Relaxed point defects in Sr2OSe (Pmmn)

Each is one defect in a periodic cell, named by the atoms that it adds and removes. Nearby atoms may have rearranged, and its site needn't be the most stable one. Unless it was free, the lattice is the bulk crystal's, which may come from another functional.

O in place of one Sr atom (O13Se12Sr23, charge -1, atomic moments summing to 0.7 μB), loosely relaxed in r2SCAN:
48
Lattice="0 9.869 0 0 4.9345 -9.4425 -12.7027 0 0" pbc="T T T"
O -10.648 13.233 -8.294
Sr -11.752 11.029 -8.025
Sr -2.995 6.238 -7.881
Sr -7.438 6.431 -7.862
Sr -3.234 11.093 -7.901
Se -9.452 8.814 -7.796
Se -1.196 8.775 -7.81
Sr -7.302 10.968 -7.831
Se -1.291 13.456 -7.83
Se -8.938 13.61 -7.842
Se -5.259 8.628 -7.716
Se -5.434 13.616 -7.72
Sr -11.599 3.879 -5.755
O -11.634 11.176 -5.65
O -7.448 6.214 -5.462
O -3.175 6.197 -5.499
Sr -11.672 8.528 -5.497
O -3.236 11.128 -5.495
O -7.405 11.114 -5.438
Sr -3.181 3.727 -5.19
O -11.644 6.174 -5.249
Sr -7.41 3.728 -5.059
Sr -3.16 8.672 -5.144
Sr -7.499 8.672 -5.025
Sr -9.676 11.136 -4.254
Sr -0.952 11.165 -4.338
Sr -5.286 6.213 -4.203
Sr -9.603 6.194 -4.052
Sr -1.028 6.166 -4.12
Sr -5.291 11.126 -4.142
O -9.6 3.722 -3.978
O -1.091 3.716 -3.952
O -9.637 8.68 -3.853
O -1.035 8.684 -3.943
O -5.285 3.746 -3.843
O -5.326 8.666 -3.834
Se -11.716 1.289 -1.711
Se -7.464 1.319 -1.631
Se -3.23 1.252 -1.613
Se -11.711 6.172 -1.632
Se -7.458 6.191 -1.581
Se -3.239 6.223 -1.629
Sr -1.06 3.65 -1.542
Sr -9.659 3.655 -1.517
Sr -5.306 3.741 -1.469
Sr -1.064 8.744 -1.538
Sr -5.381 8.671 -1.443
Sr -9.754 8.754 -1.423

O in place of one Sr atom (O13Se12Sr23, charge -3, atomic moments summing to 0.8 μB), loosely relaxed in r2SCAN:
48
Lattice="0 9.869 0 0 4.9345 -9.4425 -12.7027 0 0" pbc="T T T"
O -11.922 13.351 -8.978
Sr -11.656 11.061 -8.141
Sr -7.477 6.261 -7.804
Sr -3.103 6.282 -7.813
Se -1.174 8.797 -7.752
Sr -7.31 11.048 -7.815
Sr -3.273 11.044 -7.827
Se -9.008 13.48 -7.813
Se -1.517 13.492 -7.82
Se -5.284 8.606 -7.666
Se -9.398 8.792 -7.746
Se -5.243 13.645 -7.67
Sr -11.604 4.071 -6.441
O -11.631 11.379 -5.779
Sr -11.626 8.534 -5.474
O -11.625 6.168 -5.37
O -7.403 6.231 -5.406
O -3.153 6.226 -5.417
O -7.342 11.098 -5.41
O -3.217 11.107 -5.423
Sr -7.331 3.727 -5.166
Sr -3.233 3.73 -5.14
Sr -7.51 8.676 -4.977
Sr -3.073 8.676 -5.005
Sr -9.697 11.257 -4.359
Sr -0.866 11.257 -4.376
Sr -9.605 6.101 -4.087
Sr -0.947 6.102 -4.104
Sr -5.282 6.223 -4.121
Sr -5.282 11.106 -4.069
O -9.665 8.682 -3.857
O -0.914 8.68 -3.913
O -9.297 3.708 -3.836
O -5.276 3.734 -3.783
O -1.246 3.712 -3.841
O -5.285 8.66 -3.764
Se -11.652 1.385 -1.817
Se -11.618 5.93 -1.73
Se -7.381 6.203 -1.558
Se -3.189 6.211 -1.557
Se -7.397 1.222 -1.547
Se -3.198 1.228 -1.543
Sr -9.514 3.613 -1.48
Sr -1.057 3.621 -1.487
Sr -5.296 3.728 -1.413
Sr -5.322 8.654 -1.355
Sr -0.863 8.741 -1.416
Sr -9.891 8.738 -1.348

Se in place of one Sr atom (O12Se13Sr23, charge +2), loosely relaxed in r2SCAN:
48
Lattice="0 9.869 0 0 4.9345 -9.4425 -12.7027 0 0" pbc="T T T"
Sr -7.411 6.115 -7.954
Sr -3.174 6.115 -7.957
Sr -11.645 6.348 -7.959
Sr -7.429 11.146 -7.96
Sr -3.158 11.147 -7.962
Se -9.458 8.61 -7.814
Se -5.295 8.631 -7.844
Se -1.13 8.61 -7.812
Sr -11.643 10.909 -7.803
Se -5.294 13.555 -7.807
Se -9.579 13.641 -7.742
Se -1.003 13.64 -7.739
O -7.435 6.172 -5.512
O -3.151 6.171 -5.515
O -7.455 11.07 -5.544
O -3.13 11.069 -5.545
Sr -7.316 8.631 -5.403
Sr -3.273 8.63 -5.403
O -11.647 11.232 -5.439
Sr -11.641 3.715 -5.277
Sr -7.404 3.671 -5.254
Sr -3.18 3.67 -5.252
O -11.646 6.656 -5.346
Se -11.646 8.441 -5.087
Sr -5.292 6.152 -4.212
Sr -9.577 11.1 -4.223
Sr -5.292 11.106 -4.23
Sr -1.013 11.101 -4.219
Sr -9.433 6.124 -4.117
Sr -1.155 6.124 -4.119
O -1.024 3.717 -3.95
O -10.247 8.573 -4.021
O -5.296 8.636 -4.025
O -0.345 8.573 -4.02
O -9.555 3.715 -3.948
O -5.292 3.694 -3.92
Se -7.467 1.149 -1.717
Se -3.127 1.143 -1.711
Se -3.131 6.25 -1.691
Se -7.452 6.25 -1.684
Se -11.643 1.243 -1.602
Se -11.644 6.128 -1.578
Sr -5.292 8.647 -1.574
Sr -9.532 3.667 -1.511
Sr -5.288 3.668 -1.544
Sr -1.058 3.663 -1.514
Sr -9.643 8.634 -1.344
Sr -0.943 8.635 -1.349

Se in place of one Sr atom (O12Se13Sr23, charge -2), loosely relaxed in r2SCAN:
48
Lattice="0 9.869 0 0 4.9345 -9.4425 -12.7027 0 0" pbc="T T T"
Sr -7.431 6.137 -7.961
Sr -3.178 6.146 -7.957
Sr -7.436 11.127 -7.958
Sr -3.174 11.123 -7.953
Sr -11.659 6.439 -7.904
Se -1.221 8.621 -7.861
Sr -11.653 10.786 -7.886
Se -9.379 8.619 -7.846
Se -5.309 8.633 -7.792
Se -9.49 13.57 -7.839
Se -5.299 13.568 -7.793
Se -1.123 13.572 -7.839
O -11.657 5.988 -5.7
O -11.658 11.296 -5.694
O -7.439 6.172 -5.56
O -3.175 6.169 -5.554
O -7.442 11.091 -5.557
O -3.171 11.087 -5.55
Sr -11.648 3.703 -5.389
Sr -7.499 3.699 -5.208
Sr -3.118 3.695 -5.221
Sr -7.424 8.634 -5.223
Sr -3.185 8.63 -5.242
Sr -0.886 6.246 -4.356
Sr -5.313 6.155 -4.262
Sr -9.732 6.263 -4.343
Sr -9.735 11.002 -4.34
Sr -0.883 11.028 -4.35
Sr -5.312 11.127 -4.264
O -9.561 3.701 -3.988
O -1.052 3.706 -3.989
O -5.299 3.708 -3.929
Se -11.705 8.642 -3.876
O -5.297 8.645 -3.945
O -9.426 8.632 -3.818
O -1.165 8.636 -3.827
Se -7.402 1.225 -1.689
Se -3.193 1.214 -1.709
Se -7.401 6.184 -1.686
Se -3.189 6.191 -1.705
Sr -9.503 3.705 -1.608
Sr -1.091 3.702 -1.603
Se -11.665 1.446 -1.54
Sr -5.313 3.704 -1.532
Se -11.663 5.967 -1.513
Sr -9.67 8.633 -1.465
Sr -5.32 8.632 -1.543
Sr -0.937 8.633 -1.449

Se in place of one Sr atom (O12Se13Sr23, charge -4), loosely relaxed in r2SCAN:
48
Lattice="0 9.869 0 0 4.9345 -9.4425 -12.7027 0 0" pbc="T T T"
Se -10.869 6.169 -8.406
Sr -11.543 11.099 -8.063
Sr -3.05 6.165 -7.873
Sr -3.251 11.101 -7.93
Sr -7.877 6.173 -7.798
Se -1.237 8.827 -7.834
Sr -7.068 11.102 -7.812
Se -1.24 13.362 -7.844
Se -5.277 8.488 -7.73
Se -9.185 9.111 -7.712
Se -9.18 13.095 -7.721
Se -5.268 13.699 -7.725
Sr -11.542 4.079 -5.95
Sr -11.542 8.256 -5.927
O -11.663 11.119 -5.783
O -3.183 6.159 -5.48
O -3.316 11.094 -5.531
O -7.52 6.163 -5.381
O -7.227 11.096 -5.388
Sr -3.214 3.691 -5.213
Sr -3.214 8.631 -5.215
Sr -7.468 3.683 -5.1
Sr -7.469 8.644 -5.089
O -11.662 6.163 -4.983
Sr -0.952 11.105 -4.581
Sr -9.691 11.106 -4.509
Sr -5.332 6.17 -4.194
Sr -5.261 11.105 -4.053
Sr -1.076 6.166 -4.012
O -1.187 8.649 -3.954
O -1.193 3.689 -3.946
O -9.497 3.662 -3.811
O -5.303 3.72 -3.825
Sr -9.592 6.165 -3.804
O -5.303 8.625 -3.824
O -9.513 8.678 -3.816
Se -11.81 1.225 -2.254
Se -7.385 1.239 -1.559
Se -3.221 1.235 -1.567
Sr -1.026 3.52 -1.58
Se -11.748 6.161 -1.57
Se -7.338 6.167 -1.557
Se -3.24 6.172 -1.61
Sr -1.033 8.805 -1.585
Sr -5.342 3.717 -1.428
Sr -5.347 8.617 -1.425
Sr -9.759 3.347 -1.335
Sr -9.751 8.981 -1.337

Se in place of one Sr atom (O12Se13Sr23, charge +1, atomic moments summing to 0.7 μB), loosely relaxed in r2SCAN:
48
Lattice="0 9.869 0 0 4.9345 -9.4425 -12.7027 0 0" pbc="T T T"
Sr -7.405 6.134 -7.963
Sr -3.181 6.137 -7.964
Sr -7.417 11.124 -7.975
Sr -3.169 11.122 -7.977
Sr -11.647 6.424 -7.899
Se -9.442 8.625 -7.855
Se -1.147 8.623 -7.86
Se -5.295 8.629 -7.823
Sr -11.646 10.909 -7.79
Se -5.291 13.555 -7.836
Se -9.585 13.666 -7.765
Se -1.007 13.666 -7.755
O -7.438 11.072 -5.572
O -3.149 11.074 -5.574
O -7.41 6.158 -5.536
O -3.177 6.159 -5.537
O -11.646 11.315 -5.461
Sr -7.404 3.663 -5.286
Sr -3.184 3.664 -5.284
Sr -11.642 3.768 -5.267
Sr -7.399 8.625 -5.325
Sr -3.191 8.627 -5.332
O -11.648 6.642 -5.234
Se -11.65 8.389 -4.689
Sr -9.583 11.087 -4.277
Sr -5.294 11.09 -4.27
Sr -1.007 11.091 -4.278
Sr -5.294 6.158 -4.238
Sr -9.391 6.112 -4.116
Sr -1.199 6.11 -4.115
O -9.538 3.697 -3.951
O -1.045 3.698 -3.952
O -9.735 8.561 -4.01
O -5.291 8.633 -4.005
O -0.828 8.561 -4.02
O -5.293 3.688 -3.943
Se -7.433 1.184 -1.724
Se -3.153 1.173 -1.722
Se -7.418 6.206 -1.684
Se -3.171 6.209 -1.68
Se -11.644 1.227 -1.605
Sr -5.293 3.675 -1.555
Se -11.645 6.137 -1.579
Sr -5.292 8.636 -1.58
Sr -9.525 3.658 -1.534
Sr -1.061 3.656 -1.532
Sr -9.592 8.636 -1.415
Sr -0.989 8.635 -1.409

Se in place of one Sr atom (O12Se13Sr23, charge -1, atomic moments summing to 0.7 μB), loosely relaxed in r2SCAN:
48
Lattice="0 9.869 0 0 4.9345 -9.4425 -12.7027 0 0" pbc="T T T"
Sr -7.42 6.142 -7.972
Sr -3.192 6.143 -7.973
Sr -7.42 11.118 -7.965
Sr -3.19 11.122 -7.965
Sr -11.656 6.42 -7.884
Se -9.402 8.632 -7.857
Se -1.205 8.633 -7.856
Se -5.302 8.627 -7.802
Sr -11.653 10.818 -7.85
Se -9.512 13.525 -7.805
Se -1.1 13.54 -7.797
Se -5.306 13.564 -7.811
O -11.659 5.927 -5.661
O -7.438 6.171 -5.576
O -3.174 6.172 -5.577
O -11.663 11.133 -5.55
O -7.441 11.083 -5.554
O -3.172 11.083 -5.554
Sr -11.651 3.637 -5.385
Sr -7.462 3.698 -5.244
Sr -3.154 3.698 -5.244
Sr -7.429 8.628 -5.24
Sr -3.185 8.628 -5.242
Sr -9.681 6.218 -4.382
Sr -0.934 6.207 -4.384
Sr -5.308 6.161 -4.275
Sr -9.637 11.06 -4.274
Sr -5.308 11.119 -4.261
Sr -0.983 11.072 -4.272
O -9.543 3.707 -3.995
O -1.066 3.708 -3.995
O -5.304 8.642 -3.964
O -5.305 3.71 -3.936
Se -11.676 8.613 -3.903
O -9.512 8.629 -3.837
O -1.082 8.63 -3.837
Se -7.416 1.233 -1.701
Se -3.19 1.227 -1.7
Se -7.418 6.202 -1.709
Se -3.184 6.207 -1.711
Sr -9.517 3.734 -1.609
Sr -1.093 3.735 -1.607
Se -11.659 6.131 -1.605
Sr -5.305 8.631 -1.557
Se -11.661 1.448 -1.54
Sr -5.304 3.717 -1.543
Sr -9.612 8.673 -1.433
Sr -0.995 8.676 -1.422

Se in place of one Sr atom (O12Se13Sr23, charge -3, atomic moments summing to 0.6 μB), loosely relaxed in r2SCAN:
48
Lattice="0 9.869 0 0 4.9345 -9.4425 -12.7027 0 0" pbc="T T T"
Se -10.63 5.645 -8.37
Sr -11.66 11.067 -8.006
Sr -3.046 6.171 -7.902
Sr -7.202 11.03 -7.868
Sr -3.237 11.087 -7.936
Sr -7.69 6.184 -7.837
Se -5.288 8.516 -7.753
Se -1.179 8.752 -7.827
Se -1.238 13.39 -7.824
Se -5.31 13.653 -7.752
Se -9.368 8.962 -7.739
Se -9.292 13.05 -7.657
Sr -11.649 3.973 -5.702
O -11.717 11.106 -5.672
O -3.176 6.179 -5.505
Sr -11.646 8.465 -5.541
O -3.291 11.101 -5.536
O -7.476 6.169 -5.424
O -7.278 11.082 -5.447
Sr -3.206 3.711 -5.24
Sr -3.183 8.648 -5.214
Sr -7.451 3.693 -5.143
Sr -7.482 8.645 -5.12
O -11.694 6.193 -5.012
Sr -9.674 11.152 -4.474
Sr -1.008 11.155 -4.438
Sr -5.316 6.183 -4.219
Sr -5.281 11.109 -4.117
O -1.139 3.733 -3.971
Sr -1.096 6.193 -4.016
O -9.529 3.708 -3.871
O -5.299 3.726 -3.859
Sr -9.591 6.188 -3.931
O -5.301 8.635 -3.86
O -9.584 8.706 -3.885
O -1.096 8.686 -3.948
Se -11.762 1.343 -2.09
Se -3.197 1.247 -1.614
Se -7.39 1.252 -1.63
Sr -1.05 3.622 -1.566
Se -11.703 6.196 -1.573
Se -7.37 6.175 -1.603
Se -3.24 6.185 -1.628
Sr -5.315 3.715 -1.467
Sr -5.319 8.635 -1.46
Sr -0.982 8.81 -1.537
Sr -9.652 3.501 -1.44
Sr -9.679 8.869 -1.4

Sr in place of one O atom (O11Se12Sr25, charge +2), relaxed in r2SCAN:
48
Lattice="0 9.869 0 0 4.9345 -9.4425 -12.7027 0 0" pbc="T T T"
Sr -11.647 5.962 -8.174
Sr -11.643 11.3 -8.058
Sr -7.367 11.012 -7.955
Sr -3.22 11.013 -7.958
Sr -7.353 6.161 -7.935
Sr -3.233 6.16 -7.935
Se -9.45 8.57 -7.915
Se -1.137 8.566 -7.913
Se -5.293 13.512 -7.873
Se -5.293 8.591 -7.804
Se -1.061 13.542 -7.8
Se -9.526 13.551 -7.795
Sr -11.646 8.699 -5.987
O -7.36 6.124 -5.552
O -3.224 6.124 -5.551
O -11.644 11.039 -5.581
O -7.401 11.038 -5.568
O -3.183 11.037 -5.57
Sr -7.36 3.636 -5.317
Sr -3.225 3.635 -5.316
Sr -7.359 8.595 -5.267
Sr -3.227 8.594 -5.265
Sr -11.643 3.648 -5.135
Sr -9.483 11.059 -4.284
Sr -1.102 11.06 -4.283
Sr -9.341 6.087 -4.196
Sr -5.292 6.11 -4.21
Sr -1.245 6.087 -4.193
Sr -5.292 11.069 -4.234
O -9.479 3.644 -3.964
O -1.104 3.644 -3.965
O -5.293 3.655 -3.957
O -5.295 8.6 -3.93
O -9.471 8.598 -3.792
O -1.112 8.598 -3.796
Sr -11.644 8.377 -2.967
Se -11.642 1.209 -1.735
Se -7.334 1.25 -1.676
Se -3.253 1.25 -1.676
Se -7.361 6.108 -1.662
Se -3.231 6.103 -1.662
Sr -9.476 3.615 -1.559
Sr -1.113 3.614 -1.56
Se -11.649 5.881 -1.615
Sr -5.294 3.669 -1.546
Sr -5.291 8.594 -1.55
Sr -8.965 8.662 -1.358
Sr -1.627 8.66 -1.362

Sr in place of one O atom (O11Se12Sr25, charge +4), loosely relaxed in r2SCAN:
48
Lattice="0 9.869 0 0 4.9345 -9.4425 -12.7027 0 0" pbc="T T T"
Sr -11.645 6.206 -8.363
Sr -11.644 11.018 -8.089
Sr -7.363 11.23 -7.966
Sr -3.229 11.235 -7.964
Sr -7.353 6.171 -7.947
Sr -3.238 6.167 -7.95
Se -5.297 8.708 -7.93
Se -9.626 8.565 -7.846
Se -0.967 8.564 -7.836
Se -5.299 13.618 -7.819
Se -9.539 13.709 -7.823
Se -1.043 13.706 -7.82
Sr -11.65 3.578 -5.668
O -11.647 11.146 -5.6
O -7.419 11.178 -5.595
O -3.172 11.177 -5.594
O -7.39 6.204 -5.543
O -3.192 6.203 -5.546
Sr -7.358 8.701 -5.385
Sr -3.232 8.701 -5.384
Sr -7.354 3.751 -5.311
Sr -3.237 3.751 -5.315
Sr -11.646 8.804 -5.154
Sr -5.295 11.141 -4.28
Sr -5.29 6.248 -4.243
Sr -9.425 11.142 -4.249
Sr -1.166 11.142 -4.249
Sr -9.242 6.263 -4.056
Sr -1.343 6.262 -4.055
O -5.294 3.759 -3.976
O -9.482 8.673 -4.005
O -5.295 8.698 -4.005
O -1.107 8.673 -4.006
O -9.729 3.799 -3.789
O -0.843 3.8 -3.799
Sr -11.641 3.769 -2.482
Se -11.646 0.975 -1.843
Se -11.645 6.545 -1.781
Se -7.343 1.238 -1.716
Se -3.24 1.24 -1.719
Se -7.319 6.27 -1.667
Se -3.261 6.268 -1.658
Sr -5.288 3.724 -1.603
Sr -5.291 8.716 -1.592
Sr -9.419 8.707 -1.548
Sr -1.17 8.709 -1.548
Sr -8.813 3.728 -1.319
Sr -1.763 3.73 -1.317

Sr in place of one O atom (O11Se12Sr25, charge +3, atomic moments summing to 0.2 μB), relaxed in r2SCAN:
48
Lattice="0 9.869 0 0 4.9345 -9.4425 -12.7027 0 0" pbc="T T T"
Sr -11.645 6.04 -8.244
Sr -11.646 11.212 -8.07
Sr -7.369 10.989 -7.96
Sr -3.222 10.991 -7.959
Sr -7.354 6.167 -7.946
Sr -3.233 6.166 -7.946
Se -9.514 8.537 -7.855
Se -1.078 8.534 -7.856
Se -5.297 13.507 -7.904
Se -5.296 8.582 -7.811
Se -9.568 13.575 -7.83
Se -1.016 13.571 -7.832
Sr -11.646 8.696 -5.77
O -7.388 6.126 -5.553
O -3.193 6.125 -5.553
O -11.644 11.037 -5.579
O -7.416 11.027 -5.581
O -3.172 11.027 -5.581
Sr -7.361 3.635 -5.348
Sr -3.226 3.635 -5.35
Sr -7.367 8.587 -5.279
Sr -3.215 8.587 -5.281
Sr -11.645 3.589 -5.174
Sr -9.462 11.072 -4.266
Sr -5.294 11.066 -4.267
Sr -1.125 11.072 -4.267
Sr -9.334 6.078 -4.159
Sr -5.292 6.102 -4.241
Sr -1.25 6.078 -4.158
O -9.492 3.656 -3.987
O -5.293 3.651 -3.986
O -1.096 3.655 -3.986
O -5.289 8.592 -3.954
O -9.628 8.57 -3.805
O -0.95 8.57 -3.806
Sr -11.642 8.545 -2.661
Se -7.337 1.241 -1.703
Se -3.248 1.237 -1.704
Se -11.645 1.393 -1.738
Se -11.647 5.864 -1.685
Se -7.35 6.09 -1.684
Se -3.241 6.088 -1.682
Sr -9.459 3.626 -1.554
Sr -5.296 3.649 -1.575
Sr -1.13 3.626 -1.553
Sr -5.293 8.6 -1.578
Sr -8.875 8.625 -1.345
Sr -1.709 8.623 -1.346

Sr in place of one Se atom (O12Se11Sr25, charge +2), loosely relaxed in r2SCAN:
48
Lattice="0 9.869 0 0 4.9345 -9.4425 -12.7027 0 0" pbc="T T T"
Sr -11.643 11.245 -7.989
Sr -11.644 6.076 -7.934
Sr -7.304 6.174 -7.921
Sr -3.285 6.167 -7.93
Sr -7.424 11.03 -7.908
Sr -3.166 11.033 -7.914
Se -9.485 8.538 -7.776
Se -1.102 8.527 -7.774
Se -5.291 8.659 -7.765
Se -5.301 13.468 -7.821
Se -9.518 13.643 -7.676
Se -1.073 13.635 -7.668
O -7.283 6.123 -5.56
O -3.306 6.124 -5.57
Sr -11.646 8.667 -5.637
O -11.65 11.102 -5.557
O -7.439 11.016 -5.497
O -3.15 11.017 -5.503
Sr -3.231 3.593 -5.251
Sr -7.362 3.591 -5.25
Sr -7.37 8.6 -5.206
Sr -3.223 8.601 -5.208
Sr -11.643 3.704 -5.107
O -11.644 6.246 -5.148
Sr -9.292 6.05 -4.356
Sr -1.296 6.05 -4.363
Sr -5.291 6.114 -4.17
Sr -9.568 11.032 -4.189
Sr -1.026 11.032 -4.188
Sr -5.294 11.066 -4.176
O -9.494 3.634 -3.883
O -1.095 3.635 -3.888
O -5.294 3.659 -3.9
O -5.296 8.61 -3.899
O -0.9 8.492 -3.755
O -9.677 8.494 -3.744
Sr -11.643 7.501 -2.813
Se -7.338 1.291 -1.656
Se -3.253 1.278 -1.654
Se -7.456 6.164 -1.653
Se -3.14 6.172 -1.652
Se -11.643 1.031 -1.597
Sr -9.518 3.661 -1.486
Sr -5.289 3.727 -1.501
Sr -1.066 3.661 -1.493
Sr -5.293 8.568 -1.506
Sr -9.118 8.796 -1.295
Sr -1.47 8.804 -1.304

Sr in place of one Se atom (O12Se11Sr25, charge +4), loosely relaxed in r2SCAN:
48
Lattice="0 9.869 0 0 4.9345 -9.4425 -12.7027 0 0" pbc="T T T"
Sr -11.649 6.049 -8.125
Sr -7.29 6.179 -7.924
Sr -3.294 6.177 -7.927
Sr -7.399 11.028 -7.912
Sr -3.186 11.027 -7.914
Se -9.56 8.56 -7.843
Se -1.024 8.555 -7.841
Se -5.297 8.651 -7.781
Sr -11.649 11.208 -7.814
Se -5.295 13.486 -7.85
Se -9.578 13.588 -7.774
Se -1.011 13.582 -7.769
O -7.307 6.128 -5.577
O -3.275 6.125 -5.579
Sr -11.646 8.565 -5.627
O -7.455 11.025 -5.518
O -3.135 11.024 -5.519
O -11.646 11.052 -5.526
Sr -7.37 3.602 -5.283
Sr -3.22 3.599 -5.281
Sr -7.358 8.609 -5.236
Sr -3.23 8.608 -5.246
Sr -11.647 3.759 -5.106
O -11.646 6.273 -4.676
Sr -9.246 6.069 -4.255
Sr -1.343 6.071 -4.25
Sr -5.292 6.114 -4.224
Sr -9.565 11.028 -4.236
Sr -1.026 11.031 -4.239
Sr -5.294 11.075 -4.226
O -9.531 3.647 -3.856
O -1.06 3.649 -3.857
O -5.296 3.677 -3.928
O -5.29 8.596 -3.909
O -9.682 8.53 -3.698
O -0.904 8.532 -3.699
Sr -11.644 7.716 -2.692
Se -11.642 1.005 -1.662
Se -7.244 1.304 -1.674
Se -3.35 1.286 -1.673
Se -3.013 6.149 -1.614
Se -7.575 6.152 -1.611
Sr -9.335 3.463 -1.505
Sr -1.252 3.46 -1.504
Sr -5.296 3.761 -1.527
Sr -5.297 8.547 -1.532
Sr -8.991 8.888 -1.334
Sr -1.601 8.894 -1.337

Sr in place of one Se atom (O12Se11Sr25, charge -2, atomic moments summing to 0.5 μB), loosely relaxed in r2SCAN:
48
Lattice="0 9.869 0 0 4.9345 -9.4425 -12.7027 0 0" pbc="T T T"
Sr -7.338 6.157 -7.967
Sr -3.243 6.161 -7.967
Sr -7.569 11.1 -8.008
Sr -3.032 11.105 -8.006
Sr -11.653 6.171 -7.873
Sr -11.651 11.092 -7.934
Se -5.299 8.701 -7.844
Se -5.294 13.493 -7.838
Se -9.486 8.455 -7.636
Se -1.098 8.466 -7.64
Se -9.487 13.73 -7.643
Se -1.1 13.723 -7.649
O -7.229 6.163 -5.592
O -3.347 6.164 -5.589
O -11.643 11.1 -5.468
O -7.418 11.101 -5.548
O -3.171 11.105 -5.546
Sr -7.369 3.675 -5.265
Sr -3.214 3.681 -5.264
O -11.642 6.167 -5.338
Sr -7.359 8.661 -5.279
Sr -3.23 8.661 -5.28
Sr -11.643 3.697 -5.127
Sr -11.647 8.639 -5.09
Sr -9.325 6.178 -4.477
Sr -1.251 6.186 -4.449
Sr -5.29 6.169 -4.154
Sr -9.511 11.101 -4.194
Sr -5.291 11.103 -4.207
Sr -1.078 11.106 -4.189
O -9.472 3.735 -3.879
O -5.295 3.68 -3.939
O -1.115 3.745 -3.884
O -9.455 8.608 -3.89
O -1.145 8.631 -3.91
O -5.299 8.659 -3.939
Sr -11.582 6.077 -1.98
Se -11.65 1.225 -1.679
Se -7.345 1.231 -1.656
Se -3.245 1.223 -1.654
Se -7.394 6.159 -1.722
Se -3.26 6.172 -1.701
Sr -5.294 3.743 -1.528
Sr -5.299 8.589 -1.525
Sr -9.426 3.56 -1.424
Sr -1.16 3.608 -1.434
Sr -9.458 8.743 -1.435
Sr -1.135 8.702 -1.449

Sr in place of one Se atom (O12Se11Sr25, charge -4), relaxed in r2SCAN:
48
Lattice="0 9.869 0 0 4.9345 -9.4425 -12.7027 0 0" pbc="T T T"
Sr -7.614 11.089 -8.061
Sr -3.013 11.083 -8.056
Sr -7.413 6.161 -7.986
Sr -3.176 6.171 -7.988
Sr -11.652 6.165 -7.878
Se -5.299 8.672 -7.87
Se -5.294 13.51 -7.87
Sr -11.655 11.12 -7.774
Se -9.505 8.483 -7.66
Se -1.088 8.505 -7.671
Se -9.509 13.695 -7.687
Se -1.084 13.69 -7.7
O -7.266 6.156 -5.573
O -3.304 6.162 -5.578
O -7.391 11.086 -5.589
O -3.197 11.095 -5.589
O -11.637 6.178 -5.419
Sr -7.359 3.68 -5.331
Sr -3.221 3.687 -5.334
Sr -7.366 8.632 -5.317
Sr -3.219 8.637 -5.317
O -11.63 11.091 -5.343
Sr -11.634 3.726 -4.963
Sr -11.64 8.613 -4.976
Sr -9.408 6.149 -4.353
Sr -1.157 6.157 -4.36
Sr -5.295 11.096 -4.256
Sr -5.287 6.16 -4.178
Sr -9.457 11.092 -4.196
Sr -1.123 11.103 -4.224
O -9.344 3.653 -3.958
O -5.293 3.676 -3.973
O -1.24 3.664 -3.964
O -5.299 8.649 -3.96
O -1.228 8.664 -3.951
O -9.37 8.636 -3.937
Se -7.354 1.244 -1.678
Se -3.237 1.234 -1.683
Se -7.354 6.156 -1.734
Se -3.222 6.179 -1.713
Se -11.648 1.241 -1.637
Sr -9.495 3.648 -1.47
Sr -5.29 3.715 -1.546
Sr -1.103 3.651 -1.483
Sr -5.304 8.618 -1.541
Sr -9.454 8.694 -1.457
Sr -1.136 8.724 -1.476
Sr -11.67 6.215 -1.43

Sr in place of one Se atom (O12Se11Sr25, charge +3, atomic moments summing to 0.2 μB), loosely relaxed in r2SCAN:
48
Lattice="0 9.869 0 0 4.9345 -9.4425 -12.7027 0 0" pbc="T T T"
Sr -11.643 6.061 -7.979
Sr -7.3 6.177 -7.918
Sr -3.29 6.174 -7.921
Sr -7.405 11.027 -7.905
Sr -3.187 11.029 -7.908
Sr -11.646 11.235 -7.929
Se -1.076 8.549 -7.806
Se -9.51 8.558 -7.811
Se -5.295 8.648 -7.766
Se -5.3 13.482 -7.826
Se -9.532 13.609 -7.708
Se -1.055 13.609 -7.712
Sr -11.646 8.636 -5.656
O -7.298 6.122 -5.563
O -3.287 6.122 -5.567
O -11.649 11.084 -5.557
O -7.449 11.021 -5.501
O -3.141 11.022 -5.504
Sr -7.365 3.595 -5.256
Sr -3.225 3.595 -5.257
Sr -7.366 8.604 -5.217
Sr -3.222 8.604 -5.221
Sr -11.646 3.718 -5.125
O -11.644 6.26 -5.005
Sr -9.277 6.058 -4.315
Sr -1.309 6.059 -4.316
Sr -5.292 6.114 -4.192
Sr -9.57 11.031 -4.214
Sr -1.023 11.031 -4.213
Sr -5.294 11.068 -4.196
O -9.527 3.643 -3.865
O -1.064 3.643 -3.864
O -5.294 3.666 -3.909
O -5.292 8.603 -3.9
O -9.674 8.512 -3.73
O -0.907 8.513 -3.734
Sr -11.643 7.615 -2.787
Se -7.311 1.302 -1.663
Se -3.284 1.296 -1.661
Se -11.646 0.975 -1.612
Se -7.508 6.153 -1.644
Se -3.083 6.156 -1.644
Sr -9.446 3.569 -1.487
Sr -1.144 3.568 -1.486
Sr -5.292 3.74 -1.509
Sr -5.291 8.558 -1.516
Sr -9.055 8.843 -1.307
Sr -1.535 8.848 -1.313
